Relaxed structures: amorphous SiO2/HfO2 with an oxide layer of 75% Sc and 25% Eu

Each slab has the added oxide between SiO2 below and HfO2 above. Learned potentials melted, quenched and relaxed it. DFT then relaxed only its middle, for up to 12 steps.

A slab (Eu2Hf24O108Sc6Si24), relaxed in r2SCAN:
164
Lattice="10.5 0 0 0 10.5 0 0 0 29" pbc="T T F"
O 5.676 0.878 5.213
O 5.989 3.707 5.345
O 4.788 8.552 5.429
O 7.83 5.786 5.62
O 5.156 6.067 5.976
Si 5.198 10.013 6.032
Si 5.959 2.256 6.095
Si 6.423 5.077 6.121
O -0.001 6.681 6.068
O 2.629 6.923 6.107
Si 4.192 7.309 6.335
O 2.158 2.069 6.489
O 1.403 4.589 6.484
Si 8.938 6.659 6.475
O 8.448 8.192 6.468
O 8.978 0.225 6.703
O 7.445 2.252 6.718
O 3.774 10.405 6.701
Si 1.363 6.176 6.808
O 10.113 2.678 7.011
O 6.44 9.789 7.053
O 4.737 2.256 7.195
Si 1.163 3.161 7.171
Si 3.377 1.341 7.285
Si 8.837 1.728 7.316
Si 8.029 9.513 7.261
O 6.666 4.734 7.715
O 4.245 7.67 7.933
O 8.926 6.031 7.986
O 1.363 6.406 8.435
O 6.693 7.176 8.556
O 1.645 3.34 8.727
Si 7.486 5.762 8.669
O 2.813 1.052 8.782
O 8.643 1.626 8.923
O 8.263 9.516 8.871
Si 5.213 7.354 9.173
O 0.12 10.274 9.58
Si 9.038 0.19 9.691
O 5.149 5.911 9.983
Si 1.394 6.359 10.031
Si 3.212 1.991 10.122
O 3.947 3.475 10.061
O 7.89 5.058 10.071
O 5.068 8.685 10.14
O 2.588 9.308 10.13
Si 0.822 3.426 10.188
O 0.607 7.7 10.448
O 0.697 4.995 10.541
Si 1.016 9.282 10.527
O 9.788 3.085 10.635
O 2.865 6.109 10.638
O 4.158 0.845 10.842
Si 4.061 4.976 10.809
Si 3.988 9.696 10.819
O 1.815 2.371 10.967
Si 8.578 4.101 11.167
O 8.639 0.192 11.255
O 7.391 3.135 11.743
O 0.877 9.761 12.026
O 4.24 4.646 12.371
O 9.192 4.987 12.381
O 7.129 8.763 12.352
O 4.056 9.405 12.445
Si 8.087 10.004 12.624
O 7.099 0.734 13.227
Si 7.412 2.374 13.171
O 0.516 6.861 13.26
Si 9.742 5.912 13.602
Sc 5.791 8.484 13.734
Sc 0.577 8.863 13.694
O 8.862 2.532 13.799
O 9.194 9.621 13.768
Si 3.202 9.572 13.874
O 2.572 8.109 14.014
O 6.09 2.693 14.09
Sc 0.242 2.995 14.058
Sc 4.199 3.62 14.088
O 2.326 2.862 14.159
O 1.954 0.029 14.26
O 8.605 6.787 14.281
O 5.579 6.703 14.42
O 0.044 4.873 14.642
O 4.446 9.994 14.813
Eu 1.937 6.303 15.185
O 6.894 9.495 15.178
Hf 6.022 0.875 15.343
Sc 8.564 8.338 15.466
Sc 2.35 1.448 15.663
O 3.822 4.851 15.695
O 4.295 2.076 15.883
O 0.396 2.252 15.886
O 0.262 8.05 15.912
Hf 5.352 6.322 16.283
O 3.628 7.451 16.294
O 7.193 1.765 16.568
O 7.273 7.17 16.605
O 5.789 4.516 17.235
O 1.678 4.877 17.334
O 2.054 9.912 17.379
Hf 3.872 3.655 17.509
Hf 0.314 3.293 17.553
O 8.951 4.125 17.632
O 5.534 9.957 17.617
O 2.285 2.357 17.667
O 8.976 9.311 17.697
Hf 3.775 8.731 17.795
Hf 0.472 8.483 17.86
Hf 7.108 3.195 17.986
O 5.212 7.364 18.228
Hf 6.992 8.229 18.243
O 5.057 2.323 18.562
O 10.468 6.718 18.632
O 10.334 1.662 18.675
O 2.291 7.621 18.672
Hf 9.008 0.262 19.22
Eu 1.934 0.757 19.185
O 7.486 1.574 19.203
Hf 1.849 5.721 19.195
Hf 5.665 0.581 19.282
O 3.466 4.524 19.314
Hf 8.949 5.47 19.294
O 7.809 7.003 19.419
O 0.273 9.666 19.646
O 3.867 9.944 19.627
O 7.422 4.216 19.735
O 0.329 4.349 19.667
O 7.234 9.67 19.744
O 2.054 0.327 21.354
O 5.554 0.331 21.354
O 9.047 0.332 21.355
O 2.055 5.577 21.353
O 5.553 5.58 21.353
O 9.046 5.581 21.354
O 2.059 3.051 21.545
O 2.06 8.302 21.546
O 5.559 3.053 21.55
O 9.058 3.055 21.551
O 5.56 8.304 21.551
O 9.057 8.306 21.551
Hf 0.309 4.168 21.837
Hf 3.809 4.168 21.837
Hf 7.307 4.171 21.84
Hf 0.309 9.418 21.838
Hf 3.81 9.418 21.839
Hf 7.308 9.421 21.842
Hf 2.059 1.582 22.937
Hf 5.559 1.583 22.94
Hf 9.058 1.585 22.94
Hf 2.059 6.831 22.936
Hf 5.559 6.831 22.939
Hf 9.058 6.834 22.939
O 0.305 0.288 23.307
O 3.809 0.288 23.31
O 7.304 0.292 23.314
O 0.305 5.538 23.305
O 3.808 5.537 23.309
O 7.304 5.541 23.312
O 0.311 2.729 23.364
O 3.807 2.73 23.364
O 7.31 2.733 23.366
O 0.311 7.979 23.363
O 3.808 7.979 23.365
O 7.31 7.982 23.366

A slab (Eu2Hf24O108Sc6Si24), relaxed in r2SCAN:
164
Lattice="10.5 0 0 0 10.5 0 0 0 29" pbc="T T F"
O 1.223 1.496 5.385
O 0.797 4.043 5.378
O 8.543 4.627 5.354
O 10.306 6.548 5.376
O 5.775 4.204 5.615
O 3.434 2.932 5.669
O 0.224 9.252 5.713
Si 10.056 5 5.858
Si 1.808 2.898 5.994
Si 1.114 0.074 6.166
Si 7.151 4.893 6.178
O 6.842 6.506 6.21
O 2.092 7.518 6.206
O 2.669 10.062 6.219
Si 0.482 7.724 6.258
O 4.549 8.046 6.516
Si 4.738 3.371 6.572
Si 3.081 8.616 6.854
Si 5.918 7.465 7.147
O 5.706 2.26 7.342
O 0.391 0.531 7.534
O 10.038 4.964 7.489
O 1.788 3.089 7.631
O 7.397 4.171 7.624
O 6.677 8.809 7.629
O 8.363 1.619 7.719
O 4.088 4.281 7.768
O 0.072 7.45 7.833
Si 7.131 2.637 8.109
Si 9.507 0.617 8.342
O 5.611 6.534 8.439
O 2.691 8.867 8.419
O 8.942 9.605 8.446
Si 2.647 4.184 8.504
O 1.87 5.605 8.493
Si 0.286 5.98 8.514
Si 7.537 9.067 8.974
O 7.103 2.652 9.735
Si 6.423 6.633 9.832
O 7.67 7.677 9.756
O 6.574 10.137 9.773
O 9.857 1.029 9.883
O 2.802 3.576 9.986
Si 2.59 9.025 10.001
O 4.585 1.51 10.1
O 10.307 5.742 10.062
O 7.109 5.239 10.17
O 1.429 10.03 10.482
Si 5.291 0.135 10.606
O 2.371 7.602 10.708
O 3.989 9.627 10.657
Si 6.733 3.808 10.796
Si 3.943 2.814 10.857
O 5.36 7.194 10.894
O 5.15 3.853 11.052
Si 0.056 0.245 11.15
Si 10.249 5.554 11.698
O 9.596 9.745 11.953
O 5.732 0.311 12.155
O 0.804 1.274 12.162
O 7.518 3.787 12.217
O 8.79 6.156 12.186
O 3.297 2.424 12.258
Si 2.205 7.368 12.324
O 10.384 4.109 12.436
O 0.983 6.325 12.428
Si 5.201 7.089 12.497
O 3.656 6.783 12.845
Eu 2.784 0.122 12.905
Si 7.616 5.273 12.923
O 6.122 5.862 12.938
Sc 1.461 2.922 13.075
O 1.896 8.687 13.141
O 5.876 8.395 13.187
Si 5.962 9.987 13.573
Sc 9.218 9.385 13.972
O 7.331 10.363 14.339
O 4.622 10.32 14.394
O 8.007 5.241 14.465
O 2.303 1.409 14.558
O 10.383 0.097 14.698
O 1.046 3.414 14.947
Sc 9.733 4.121 14.858
O 9.227 2.378 15.569
O 9.063 8.25 15.777
Hf 0.648 1.401 15.918
Eu 4.002 1.228 16.019
Sc 7.609 1.462 16.203
O 5.926 2.499 16.159
Sc 8.089 6.436 16.174
O 9.519 5.173 16.487
O 2.075 0.223 16.918
O 10.077 0.406 17.494
O 7.156 5.275 17.65
O 0.772 2.656 17.705
O 7.426 7.831 17.691
O 7.428 10.452 17.702
O 3.932 2.573 17.831
O 4.234 7.912 17.806
Hf 9.291 9.028 17.756
O 7.792 2.675 17.904
O 4.114 5.018 17.861
O 0.709 8.297 17.872
O 4.416 10.422 17.865
Hf 5.841 3.679 17.98
Hf 2.561 9.086 18.097
Sc 9.56 3.904 18.17
O 0.862 5.209 18.152
Hf 5.896 9.016 18.344
Hf 2.386 3.867 18.384
Hf 0.516 1.168 19.284
O 9.275 7.575 19.273
Hf 4.091 1.236 19.433
Hf 7.75 1.221 19.407
Hf 4.17 6.393 19.363
Hf 7.547 6.361 19.373
Hf 0.605 6.675 19.402
O 5.869 2.264 19.454
O 2.443 7.543 19.544
O 2.305 2.299 19.7
O 9.497 2.337 19.675
O 5.888 7.554 19.73
O 2.379 10.261 19.722
O 5.891 4.977 19.818
O 9.248 5.104 19.785
O 9.339 10.253 19.775
O 5.95 10.283 19.893
O 2.589 5.031 19.952
O 0.632 0.933 21.482
O 4.138 0.929 21.477
O 7.643 0.93 21.477
O 0.642 6.185 21.491
O 4.148 6.184 21.482
O 7.642 6.183 21.486
O 0.639 3.659 21.68
O 4.142 3.656 21.668
O 7.642 3.655 21.677
O 0.637 8.905 21.683
O 4.138 8.904 21.676
O 7.642 8.902 21.678
Hf 2.393 4.775 21.966
Hf 5.892 4.774 21.965
Hf 9.389 4.774 21.972
Hf 2.388 10.022 21.965
Hf 5.89 10.018 21.959
Hf 9.388 10.022 21.966
Hf 0.638 2.187 23.066
Hf 4.14 2.187 23.058
Hf 7.639 2.182 23.063
Hf 0.639 7.438 23.076
Hf 4.141 7.435 23.069
Hf 7.64 7.435 23.073
O 2.388 0.894 23.433
O 5.891 0.89 23.428
O 9.386 0.891 23.439
O 2.398 6.143 23.441
O 5.891 6.14 23.442
O 9.389 6.142 23.448
O 2.393 3.335 23.488
O 5.887 3.332 23.489
O 9.387 3.334 23.496
O 2.389 8.586 23.496
O 5.889 8.584 23.492
O 9.387 8.586 23.5

A slab (Eu2Hf24O108Sc6Si24), relaxed in r2SCAN:
164
Lattice="10.5 0 0 0 10.5 0 0 0 29" pbc="T T F"
O 5.078 5.465 5.428
O 4.267 8.167 5.375
O 4.216 2.88 5.503
O 3.462 0.288 5.617
O 9.48 2.924 5.815
O 1.594 2.156 5.897
O 6.843 3.628 5.867
O 1.657 8.867 6.013
Si 5.261 3.991 6.128
Si 5.203 6.975 6.054
Si 3.259 9.254 6.125
O 10.28 0.239 6.25
Si 3.172 1.799 6.174
O 6.788 7.422 6.156
O 8.656 5.58 6.337
Si 0.085 1.847 6.446
Si 8.335 3.964 6.441
O 9.494 8.159 6.386
Si 0.212 9.227 6.737
Si 8.275 7.118 6.818
O 4.516 6.729 7.493
O 4.916 3.97 7.74
O 3.715 9.208 7.695
O 3.427 1.845 7.785
O 0.013 2.103 8.047
O 8.313 3.641 8.022
O 8.092 7.309 8.438
O 0.502 9.185 8.355
Si 3.869 7.798 8.493
Si 4.4 2.756 8.713
Si 9.313 2.744 8.916
O 2.362 7.375 8.921
O 5.733 1.923 9.108
O 8.379 1.546 9.502
Si 1.066 8.14 9.462
O 10.353 7.105 9.748
Si 8.766 7.38 9.915
O 4.614 7.813 9.937
O 3.588 3.147 10.05
O 10.051 3.742 9.987
Si 6.933 1.899 10.14
O 2.258 0.861 10.589
O 8.461 8.839 10.578
O 1.534 8.919 10.792
O 7.211 3.336 10.87
O 8.193 6.288 10.999
Si 2.834 2.267 11.219
O 10.196 0.219 11.345
O 6.495 0.845 11.272
Si 0.213 3.979 11.458
Si 4.412 7.53 11.525
Si 1.292 10.384 11.462
O 1.462 3.006 11.652
O 0.79 5.44 11.932
Si 9.211 9.524 11.868
O 3.28 6.457 11.988
O 5.889 7 12.022
Si 7.855 3.547 12.338
O 3.804 1.912 12.434
O 9.457 3.624 12.447
Si 7.321 6.341 12.368
O 4.383 8.905 12.374
O 10.033 8.457 12.689
Si 6.926 0.835 12.826
Si 2.061 5.818 12.922
O 8.071 10.181 12.851
O 7.162 4.851 12.971
O 1.731 10.482 13.019
Sc 3.781 0.101 13.298
O 7.346 2.331 13.284
O 7.831 7.236 13.618
Sc 6.212 8.657 13.702
O 5.793 0.239 13.777
O 2.467 4.513 13.79
O 1.642 6.969 14.026
Sc 10.077 7.478 14.414
O 5.282 7.415 14.837
O 3.299 9.53 15.01
Sc 3.347 7.516 15.267
O 7.342 9.123 15.366
Eu 1.379 10.477 15.37
O 1.308 2.189 15.58
O 7.626 1.528 15.73
O 4.367 2.639 15.731
Hf 2.598 3.781 15.654
O 9.265 6.089 15.672
O 10.265 8.977 15.69
Sc 6.323 3.209 15.803
Sc 7.191 6.881 15.88
O 3.407 5.622 16.024
Si 7.167 0.025 16.169
O 6.182 5.155 16.273
O 5.624 0.041 16.723
Eu 10.073 2.32 17.093
O 0.917 4.286 17.093
O 0.41 0.247 17.514
O 8.681 4.016 17.531
O 5.824 7.482 17.532
O 3.355 7.675 17.51
O 8.201 10.333 17.467
O 3.094 0.291 17.593
Hf 9.908 5.692 17.634
O 0.611 7.361 17.552
O 8.451 7.359 17.626
O 3.434 3.786 17.732
Hf 4.579 5.788 17.666
Hf 4.389 1.904 17.821
O 6.146 2.954 17.815
Hf 9.887 8.996 17.806
Hf 4.656 9.257 18.094
O 0.786 2.28 19.02
Hf 1.778 0.427 19.142
O 5.42 0.745 19.052
Hf 1.94 3.945 19.113
Hf 7.44 3.901 19.092
O 6.1 5.465 19.095
Hf 1.953 7.385 19.11
Hf 7.176 7.256 19.174
Hf 7.287 0.223 19.268
O 0.809 5.607 19.312
O 0.805 9.105 19.336
O 3.373 5.746 19.45
O 6.113 8.969 19.451
O 8.287 2.04 19.557
O 3.251 2.091 19.592
O 8.621 5.617 19.566
O 3.32 9.123 19.638
O 8.635 9.071 19.617
O 2.15 0.346 21.251
O 7.4 0.343 21.251
O 2.15 3.844 21.253
O 7.397 3.845 21.253
O 2.15 7.345 21.25
O 7.4 7.341 21.25
O 4.678 7.346 21.449
O 9.928 7.343 21.448
O 4.677 0.345 21.452
O 9.93 0.342 21.451
O 4.678 3.848 21.451
O 9.928 3.839 21.452
Hf 3.567 2.096 21.735
Hf 8.817 2.091 21.737
Hf 3.566 5.597 21.736
Hf 8.817 5.592 21.735
Hf 3.567 9.094 21.736
Hf 8.818 9.093 21.735
Hf 0.906 0.341 22.838
Hf 6.152 0.343 22.838
Hf 0.903 3.84 22.838
Hf 6.152 3.845 22.839
Hf 0.902 7.341 22.837
Hf 6.155 7.343 22.837
O 2.201 2.092 23.209
O 7.448 2.093 23.207
O 2.201 5.595 23.209
O 7.452 5.596 23.21
O 2.201 9.093 23.209
O 7.45 9.096 23.207
O 5.007 2.097 23.264
O 10.26 2.09 23.263
O 5.01 5.597 23.263
O 10.261 5.591 23.261
O 5.009 9.094 23.262
O 10.26 9.091 23.262

A slab (Eu2Hf24O108Sc6Si24), relaxed in r2SCAN:
164
Lattice="10.5 0 0 0 10.5 0 0 0 29" pbc="T T F"
O 6.141 0.869 5.253
O 5.346 5.989 5.432
O 4.824 8.987 5.374
O 8.602 1.873 5.54
O 6.362 3.542 5.48
O 3.577 0.885 5.874
Si 7.016 2.098 5.88
Si 4.957 0.007 5.981
O 0.947 1.643 6.014
O 10.083 3.88 6.003
Si 5.143 7.518 6.041
O 1.465 5.712 6.108
O 9.335 6.486 6.064
Si 9.977 2.309 6.349
Si 5.979 4.816 6.41
O 6.708 7.78 6.522
Si 10.425 5.354 6.56
Si 2.174 0.802 6.694
O 1.809 9.721 6.666
Si 7.979 6.825 6.94
O 3.753 7.246 6.904
O 7.331 5.355 7.129
Si 2.366 6.455 7.258
O 6.782 2.084 7.493
O 5.356 10.391 7.579
O 5.014 4.557 7.69
O 1.222 7.476 7.804
O 9.706 1.882 7.896
Si 1.21 9.049 8.013
O 10.347 5.186 8.175
O 2.41 1.189 8.29
O 8.545 7.534 8.259
O 10.334 9.829 8.289
Si 6.513 0.741 8.35
O 2.702 5.34 8.385
O 7.905 10.429 8.368
Si 9.359 0.531 8.73
Si 4.13 4.897 9.007
O 2.064 9.411 9.375
Si 2.427 0.455 9.72
O 3.92 3.513 9.817
Si 10.264 5.078 9.777
Si 8.476 7.27 9.825
O 6.197 0.96 9.895
O 8.782 5.696 10.148
O 10.487 3.561 10.238
O 9.541 1.033 10.268
O 4.484 5.925 10.265
O 7.035 7.69 10.381
O 3.797 0.44 10.543
O 9.661 8.174 10.499
O 0.786 6.104 10.575
O 1.567 1.451 10.69
Si 0.068 2.105 10.961
Si 5.325 0.432 11.141
Si 0.237 7.391 11.428
Sc 3.725 2.689 11.587
O 5.67 9.459 11.686
Si 6.439 8.052 11.834
Si 4.348 5.878 11.915
O 1.346 8.418 12.04
O 5.237 1.561 12.243
O 5.547 6.85 12.398
O 10.412 2.316 12.526
O 3.051 6.63 12.56
O 4.31 4.419 12.658
O 9.903 6.804 12.686
O 7.625 8.165 12.923
Si 2.327 7.891 13.239
O 2.721 2.338 13.313
Si 8.645 7.1 13.635
O 3.282 8.972 13.984
O 8.052 5.706 14.104
Hf 0.772 2.46 14.327
O 1.286 7.351 14.424
O 1.693 4.559 14.517
O 1.057 0.47 14.602
Sc 3.196 0.651 14.573
Hf 3.776 3.556 14.772
O 9.029 8.044 14.937
O 4.811 1.921 15.01
O 9.659 2.916 15.292
Si 1.338 5.926 15.312
Sc 8.751 4.595 15.562
O 5.911 9.828 15.671
O 2.409 2.394 15.804
Eu 0.291 9.33 15.838
Sc 4.314 8.599 15.905
O 5.135 4.486 15.959
O 10.4 5.799 16.113
O 5.963 7.304 16.113
Hf 7.497 8.707 16.071
O 2.616 6.353 16.23
O 3.291 10.294 16.419
O 8.7 10.252 16.532
Eu 5.906 1.232 16.904
O 7.854 5.361 17.187
Hf 5.784 5.676 17.308
Sc 2.347 1.296 17.703
O 0.704 10.443 17.704
O 7.74 2.285 17.776
O 0.683 7.849 17.84
O 8.084 7.883 17.81
O 0.573 2.462 17.901
O 4.047 7.949 17.853
Sc 9.481 1.128 18.001
O 4.218 2.153 17.983
Hf 9.57 6.359 18.227
Hf 2.492 6.58 18.24
O 3.862 5.174 18.427
O 0.97 5.372 18.66
O 6.058 10.011 18.72
O 6.132 4.656 19.048
O 2.639 10.222 19.34
Hf 7.661 3.431 19.421
Hf 4.358 3.467 19.442
O 9.213 4.774 19.373
Hf 0.777 9.207 19.377
O 9.342 10.098 19.426
Hf 0.531 3.594 19.477
Hf 7.672 8.919 19.493
Hf 4.341 9.08 19.465
O 9.433 2.309 19.945
O 2.424 2.77 19.878
O 9.458 7.545 19.91
O 2.445 7.709 19.941
O 5.983 2.344 20.024
O 5.962 7.784 19.988
O 0.703 3.592 21.578
O 4.197 3.595 21.576
O 7.704 3.592 21.575
O 0.702 8.841 21.573
O 4.197 8.844 21.573
O 7.704 8.842 21.57
O 0.706 1.065 21.768
O 4.205 1.069 21.767
O 7.706 1.067 21.769
O 0.707 6.314 21.769
O 4.204 6.318 21.768
O 7.706 6.316 21.762
Hf 2.454 2.186 22.061
Hf 5.956 2.184 22.059
Hf 9.457 2.183 22.06
Hf 2.455 7.435 22.059
Hf 5.957 7.434 22.054
Hf 9.457 7.433 22.056
Hf 0.706 4.848 23.162
Hf 7.707 4.85 23.155
Hf 4.205 4.851 23.159
Hf 0.705 10.097 23.158
Hf 4.204 10.1 23.157
Hf 7.706 10.096 23.156
O 2.454 3.559 23.532
O 5.954 3.559 23.527
O 9.456 3.556 23.531
O 2.453 8.808 23.529
O 5.955 8.808 23.522
O 9.454 8.805 23.525
O 5.955 0.748 23.586
O 9.456 0.747 23.587
O 2.456 0.75 23.587
O 2.458 6.001 23.589
O 5.958 5.999 23.583
O 9.454 5.999 23.585

A slab (Eu2Hf24O108Sc6Si24), relaxed in r2SCAN:
164
Lattice="10.5 0 0 0 10.5 0 0 0 29" pbc="T T F"
O 1.266 4.502 5.285
O 0.423 7.21 5.394
O 9.204 5.132 5.462
O 2.024 1.841 5.611
O 6.231 4.824 5.65
O 7.524 7.031 5.719
O 1.295 9.807 5.679
Si 0.225 5.643 5.85
O 9.134 9.117 5.833
O 6.347 9.361 5.8
O 3.734 3.728 5.994
Si 2.143 3.384 6.114
Si 7.704 5.474 6.057
Si 0.193 8.676 6.119
O 3.873 10.435 6.202
Si 2.305 0.413 6.344
Si 7.675 8.526 6.281
Si 4.957 4.532 6.679
Si 5.14 9.681 6.875
O 4.251 5.845 7.317
O 0.579 5.734 7.444
O 7.866 5.01 7.605
O 4.654 8.32 7.615
O 1.551 3.405 7.656
O 0.396 8.59 7.71
O 2.048 0.667 7.928
O 5.615 3.677 7.896
O 7.579 8.41 7.906
O 5.914 10.472 8.077
O 7.849 2.363 8.345
Si 7.139 3.821 8.425
Si 4.088 7.032 8.405
Si 1.022 4.642 8.568
O 2.556 7.418 8.755
Si 7.001 9.549 8.9
Si 1.189 8.236 9.058
O 10.339 1.342 9.185
O 8.14 0.073 9.441
Si 1.308 0.663 9.375
Si 8.761 1.554 9.464
O 2.32 5.003 9.486
O 4.13 2.654 9.622
O 10.363 4.483 9.658
O 4.907 6.627 9.753
O 0.202 7.146 9.917
O 1.282 9.602 9.88
O 6.809 4.159 10.014
Sc 4.051 4.46 10.224
O 6.247 8.891 10.163
O 2.08 1.389 10.582
Si 10.222 5.776 10.665
O 8.616 2.488 10.823
Si 3.59 1.908 10.932
O 8.717 5.322 11.147
Si 7.914 3.913 11.2
Si 5.306 7.042 11.336
O 4.617 0.807 11.437
O 4.735 5.604 11.907
Sc 5.957 9.989 11.859
O 3.475 3.2 11.989
O 6.839 7.017 11.959
O 4.622 8.279 12.147
O 8.002 10.027 12.112
O 0.411 5.798 12.159
O 7.273 3.716 12.704
O 10.019 8.133 12.916
Si 8.945 9.375 13.2
Si 10.152 6.579 13.375
Si 7.289 7.046 13.498
Eu 4.014 4.528 13.672
O 8.603 6.111 13.709
O 5.229 10.254 13.89
O 3.356 6.582 14.146
O 7.781 8.509 14.093
O 9.721 10.408 14.12
Sc 4.25 8.417 14.194
Si 7.175 3.318 14.273
O 7.251 1.705 14.579
O 6.071 6.957 14.589
O 0.475 6.126 14.716
O 5.771 3.807 14.962
O 8.263 3.957 15.316
O 0.408 2.19 15.511
O 2.514 8.589 15.538
Hf 5.8 0.539 15.569
Sc 9.049 0.915 15.585
Hf 2.223 6.622 15.742
O 2.646 4.536 15.788
O 5.051 9.099 16.136
Eu 10.341 4.316 16.2
Hf 7.014 8.033 16.244
O 7.401 10.163 16.216
O 2.784 0.667 16.397
O 8.964 7.974 16.446
Si 1.282 1.281 16.56
O 0.252 0.038 16.837
O 5.328 2.045 17.07
Hf 6.979 3.966 17.149
O 6.738 6.061 17.073
O 8.561 2.16 17.192
Sc 3.423 3.532 17.282
O 0.776 6.645 17.303
Hf 3.322 9.324 17.305
O 3.58 7.09 17.479
Hf 10.281 8.702 17.653
O 1.524 2.415 17.756
O 8.856 4.601 17.861
O 5.054 4.502 17.984
O 6.449 8.28 18.32
O 1.726 8.686 18.523
O 2.197 4.614 18.601
Hf 5.318 6.389 18.625
O 8.988 10.2 18.641
O 4.464 10.383 18.578
Hf 8.624 1.709 19.05
O 6.963 2.932 19.019
Hf 1.913 6.631 19.05
Hf 5.285 1.583 19.064
O 9.21 7.817 19.144
Sc 8.823 5.805 19.38
Hf 7.737 9.041 19.613
O 3.499 2.303 19.659
Hf 1.672 3.062 19.753
O 6.987 0.551 19.885
O 10.443 2.025 19.895
O 6.911 6.188 19.922
O 3.694 6.356 19.935
O 0.24 5.868 19.969
O 1.756 4.579 21.535
O 5.259 4.571 21.538
O 8.756 4.574 21.535
O 1.751 9.825 21.534
O 5.257 9.822 21.54
O 8.747 9.825 21.538
O 1.756 1.849 21.736
O 5.256 1.846 21.743
O 8.754 1.85 21.738
O 1.754 7.102 21.72
O 5.253 7.096 21.728
O 8.751 7.099 21.724
Hf 0.003 0.735 22.024
Hf 3.504 0.735 22.03
Hf 7.005 0.732 22.031
Hf 0.003 5.984 22.012
Hf 3.502 5.982 22.018
Hf 7.003 5.98 22.018
Hf 1.756 3.321 23.12
Hf 5.258 3.317 23.125
Hf 8.758 3.32 23.122
Hf 1.752 8.566 23.114
Hf 5.254 8.563 23.118
Hf 8.752 8.564 23.117
O 0.005 4.61 23.486
O 3.503 4.609 23.49
O 7.008 4.608 23.493
O 0.004 7.414 23.54
O 3.501 7.413 23.544
O 7.003 7.412 23.545
O -0.001 9.854 23.489
O 3.499 9.853 23.492
O 7.002 9.852 23.498
O 0.007 2.169 23.551
O 3.505 2.169 23.557
O 7.007 2.167 23.559

A slab (Eu2Hf24O108Sc6Si24), relaxed in r2SCAN:
164
Lattice="10.5 0 0 0 10.5 0 0 0 29" pbc="T T F"
O 4.432 2.27 5.247
O 1.666 3.479 5.364
O 6.175 0.134 5.532
O 9.395 3.806 5.591
O 7.003 2.709 5.665
O 8.606 9.774 5.916
Si 5.783 1.675 5.974
Si 3.135 2.977 5.98
O 7.207 5.324 6.207
O 6.801 7.912 6.189
O 0.163 8.031 6.239
Si 0.353 3.848 6.315
Si 7.929 3.869 6.317
Si 7.053 9.508 6.358
O 0.58 0.2 6.472
O 3.737 4.37 6.545
O 2.503 6.864 6.691
Si 10.016 9.482 6.655
O 0.433 5.36 6.932
O 2.725 1.775 6.985
Si 6.63 6.561 7.094
Si 0.928 6.899 7.145
Si 3.577 5.791 7.291
O 5.041 6.431 7.382
Si 1.262 1.297 7.475
O 0.365 2.667 7.462
O 5.627 1.62 7.608
O 8.175 3.65 7.904
O 6.676 9.743 7.931
O 9.646 9.429 8.223
O 7.392 6.573 8.538
Si 6.426 0.661 8.666
O 2.892 5.455 8.722
O 0.65 7.372 8.7
O 1.536 0.612 8.903
O 7.923 1.244 8.929
Si 8.212 2.799 9.312
Si 10.161 8.512 9.425
O 5.432 0.321 9.841
O 9.669 2.787 9.988
Si 8.003 6.59 10.061
Si 2.795 6.121 10.21
O 8.849 7.97 10.185
O 2.919 7.78 10.262
Si 1.366 0.271 10.454
O 7.081 3.122 10.479
O 9.158 5.523 10.536
O 0.37 9.49 10.513
O 1.402 5.618 10.826
O 4.127 5.698 11.033
O 6.719 6.498 11.045
O 1.232 1.713 11.185
Si 5.526 0.218 11.423
Si 10.327 2.519 11.444
O 2.588 10.205 11.386
Si 10.458 5.486 11.601
Si 3.215 8.688 11.569
O 4.772 9.236 11.703
O 5.143 1.756 11.854
Si 5.488 5.856 11.899
Si 6.331 2.914 11.953
O 6.913 10.323 12.116
O 10.438 3.945 12.175
O 9.594 1.353 12.269
O 5.79 4.353 12.374
O 10.394 6.606 12.739
O 2.82 7.943 12.925
O 7.268 2.402 13.162
O 5.274 6.783 13.222
Hf 8.196 0.739 13.429
Sc 2.366 0.742 13.65
O 2.195 2.738 13.74
Sc 5.589 8.863 13.696
O 0.854 9.699 13.935
Sc 1.141 7.6 13.98
O 4.196 10.387 14.052
O 2.123 5.512 14.454
O 7.301 9.558 14.467
Si 2.446 3.919 14.802
Sc 3.985 6.435 14.873
O 4.085 4.192 15.023
O 9.134 0.743 15.263
O 4.824 8.247 15.476
O 2.243 0.606 15.699
Sc 0.383 10.243 15.802
O 1.97 7.931 15.917
O 6.138 2.957 16.137
Hf 3.966 10.101 16.097
O 5.528 5.742 16.155
O 2.023 3.404 16.277
Si 5.131 4.185 16.304
Hf 7.819 10.048 16.318
O 5.809 0.226 16.529
O 9.623 8.821 16.534
O 7.376 8.647 17.679
O 3.727 8.943 17.733
O 0.454 0.818 17.795
O 7.731 0.95 17.823
O 3.762 1.088 17.83
Hf 5.796 1.92 17.837
O 4.526 3.802 17.842
Eu 5.574 7.359 17.814
Hf 1.894 2.332 17.892
O 7.654 6.111 17.933
O 3.533 6.237 17.855
Hf 2.097 7.557 17.887
O 0.366 6.428 17.976
O 0.159 3.447 18.076
Hf 9.118 7.476 18.092
Sc 9.016 2.419 18.598
O 7.074 3.268 18.74
O 1.882 9.005 19.317
O 2.215 3.73 19.384
O 9.433 8.973 19.359
Hf 0.378 4.925 19.491
Hf 3.711 5.045 19.469
Hf 3.835 10.187 19.47
Hf 7.521 5.002 19.58
O 5.359 8.893 19.647
Eu 7.317 9.976 19.556
Hf 0.397 10.336 19.594
O 5.506 1.069 19.817
O 5.601 5.903 19.838
O 2.111 1.04 19.972
O 9.191 3.899 19.982
O 2.12 6.252 19.984
O 9.159 6.38 19.982
O 9.234 1.065 20.061
O 0.375 5.149 21.649
O 3.874 5.152 21.647
O 7.384 5.151 21.649
O 0.376 10.399 21.648
O 3.878 10.403 21.648
O 7.384 10.399 21.649
O 0.376 2.428 21.845
O 3.872 2.43 21.841
O 7.373 2.428 21.846
O 0.372 7.678 21.848
O 3.872 7.679 21.845
O 7.37 7.677 21.847
Hf 2.123 1.316 22.132
Hf 5.622 1.318 22.133
Hf 9.124 1.315 22.132
Hf 2.121 6.567 22.134
Hf 5.62 6.566 22.135
Hf 9.121 6.565 22.135
Hf 0.375 3.901 23.233
Hf 3.873 3.902 23.232
Hf 7.376 3.901 23.233
Hf 0.373 9.152 23.234
Hf 3.873 9.152 23.233
Hf 7.373 9.151 23.234
O 2.123 5.197 23.606
O 5.624 5.195 23.604
O 9.126 5.196 23.608
O 2.123 10.447 23.605
O 5.625 10.446 23.603
O 9.125 10.445 23.606
O 2.125 2.755 23.658
O 5.621 2.756 23.658
O 9.125 2.755 23.656
O 2.124 8.007 23.659
O 5.619 8.005 23.661
O 9.12 8.005 23.659
